Relaxed surfaces of Sc6MoO12 (R-3)

Miller indices refer to the conventional cell with roughly a = 9.3 Å, c = 8.8 Å. A slab's termination, or an adsorbate's site, needn't be the most stable one. Unless it was free, the lattice is the bulk crystal's, which may come from another functional.

A (0001) slab (4 Mo, 48 O and 24 Sc atoms), relaxed in r2SCAN:
76
Lattice="9.2285 0 0 4.6142 7.9921 0 0 0 25.728" pbc="T T F"
O 1.626 0.231 7.451
O 8.216 1.293 7.451
O 4.001 6.468 7.451
O 10.368 3.908 7.963
O 7.429 5.052 7.963
O 9.889 7.025 7.963
Mo 0 0 8.199
Sc 8.481 3.322 8.408
Sc 11.339 5.684 8.408
Sc 7.865 6.978 8.408
Sc 5.938 0.803 8.813
Sc 2.341 2.448 8.813
Sc 5.564 4.741 8.813
O 3.788 0.99 8.987
O 6.477 2.786 8.987
O 3.577 4.217 8.987
O 9.786 1.587 9.494
O 5.71 6.716 9.494
O 12.19 7.681 9.494
O 8.565 3.846 10.434
O 10.844 5.495 10.434
O 8.276 6.644 10.434
O 5.696 1.041 10.86
O 2.668 2.539 10.86
O 5.48 4.412 10.86
Sc 3.697 0.718 11.109
Sc 6.759 2.843 11.109
Sc 3.388 4.432 11.109
Sc 9.993 1.997 11.59
Mo 9.228 5.328 11.554
Sc 5.962 6.331 11.59
Sc 11.731 7.656 11.59
O 1.855 0.262 11.93
O 8.074 1.475 11.93
O 3.914 6.255 11.93
O 10.142 4.033 12.53
O 7.65 5.184 12.53
O 9.893 6.767 12.53
O 3.95 1.225 13.198
O 6.192 2.808 13.198
O 3.701 3.959 13.198
O 9.929 1.737 13.798
O 5.769 6.517 13.798
O 11.988 7.73 13.798
Sc 2.112 0.337 14.138
Sc 7.881 1.661 14.138
Sc 3.85 5.995 14.138
Mo 4.614 2.664 14.174
Sc 10.455 3.56 14.619
Sc 7.084 5.15 14.619
Sc 10.146 7.274 14.619
O 8.363 3.58 14.868
O 11.175 5.453 14.868
O 8.147 6.952 14.868
O 5.566 1.348 15.294
O 2.998 2.498 15.294
O 5.278 4.147 15.294
O 1.653 0.311 16.234
O 8.133 1.276 16.234
O 4.057 6.405 16.234
O 10.265 3.776 16.741
O 7.366 5.206 16.741
O 10.055 7.002 16.741
Sc 8.279 3.252 16.915
Sc 11.502 5.544 16.915
Sc 7.905 7.189 16.915
Sc 5.978 1.014 17.32
Sc 2.504 2.308 17.32
Sc 5.362 4.67 17.32
Mo 0 0 17.529
O 3.954 0.967 17.765
O 6.414 2.94 17.765
O 3.475 4.085 17.765
O 9.842 1.524 18.277
O 5.627 6.699 18.277
O 12.217 7.761 18.277

A (21-31) slab (4 Mo, 48 O and 24 Sc atoms), relaxed in r2SCAN:
76
Lattice="6.0708 0 0 2.8305 12.3835 0 0 0 25.4609" pbc="T T F"
O 6.128 7.223 7.352
O 2.977 8.719 7.556
O 5.76 10.758 7.722
O 0.154 0.165 7.787
O 2.514 1.458 7.763
O 6.624 3.474 7.814
O 2.992 5.421 7.904
Sc 4.241 7.181 8.133
Sc 6.933 9.011 8.146
Mo 0.872 1.771 8.352
Sc 7.145 5.819 8.412
Sc 6.96 12.272 8.394
Sc 3.885 10.279 8.486
Sc 4.217 3.939 8.583
O 4.892 1.978 8.935
O 5.281 5.493 9.168
O 7.911 10.53 9.158
O 4.998 8.691 9.344
O 7.645 7.526 9.554
O 1.238 1.749 10.129
O 3.838 0.075 10.361
O 3.748 3.762 10.52
O 3.975 10.869 10.565
O 1.293 5.283 10.825
Sc 4.744 1.869 11.009
O 3.62 6.564 11.127
Sc 7.991 10.956 11.142
Sc 5.267 5.233 11.242
Mo 1.953 7.145 11.337
Sc 4.784 9.082 11.362
Sc 1.93 3.407 11.491
Sc 4.974 12.308 11.57
O 2.484 8.891 11.655
O 6.089 7.385 11.805
O 5.95 3.285 11.964
O 6.162 10.517 12.01
O 5.935 0.341 12.142
O 3.02 1.763 12.187
O 4.938 5.346 13.274
O 2.023 6.768 13.318
O 2.008 3.825 13.496
O 4.626 8.976 13.451
O 4.699 12.108 13.656
O 8.304 10.602 13.806
Sc 5.815 7.185 13.891
Sc 6.028 3.702 13.97
Sc 6.004 10.411 14.099
Mo 8.835 12.348 14.124
Sc 2.691 1.876 14.219
O 4.338 0.545 14.333
Sc 2.797 8.537 14.319
Sc 3.214 5.24 14.451
O 0.594 1.826 14.636
O 4.209 3.347 14.941
O 6.814 8.624 14.896
O 4.12 7.034 15.1
O 6.72 5.36 15.332
O 3.144 11.967 15.907
O 5.79 10.802 16.117
O 2.676 1.616 16.293
O 2.877 8.963 16.303
O 3.066 5.132 16.526
Sc 3.74 3.171 16.878
Sc 0.813 1.291 17.049
Sc 6.903 9.214 16.975
Mo 7.086 5.338 17.109
Sc 3.829 7.22 17.066
Sc 3.856 10.482 17.315
Sc 6.547 12.312 17.328
O 4.966 1.688 17.557
O 1.334 3.636 17.647
O 5.444 5.652 17.698
O 1.733 6.945 17.674
O 5.029 8.735 17.739
O 7.811 10.774 17.905
O 4.66 12.27 18.109
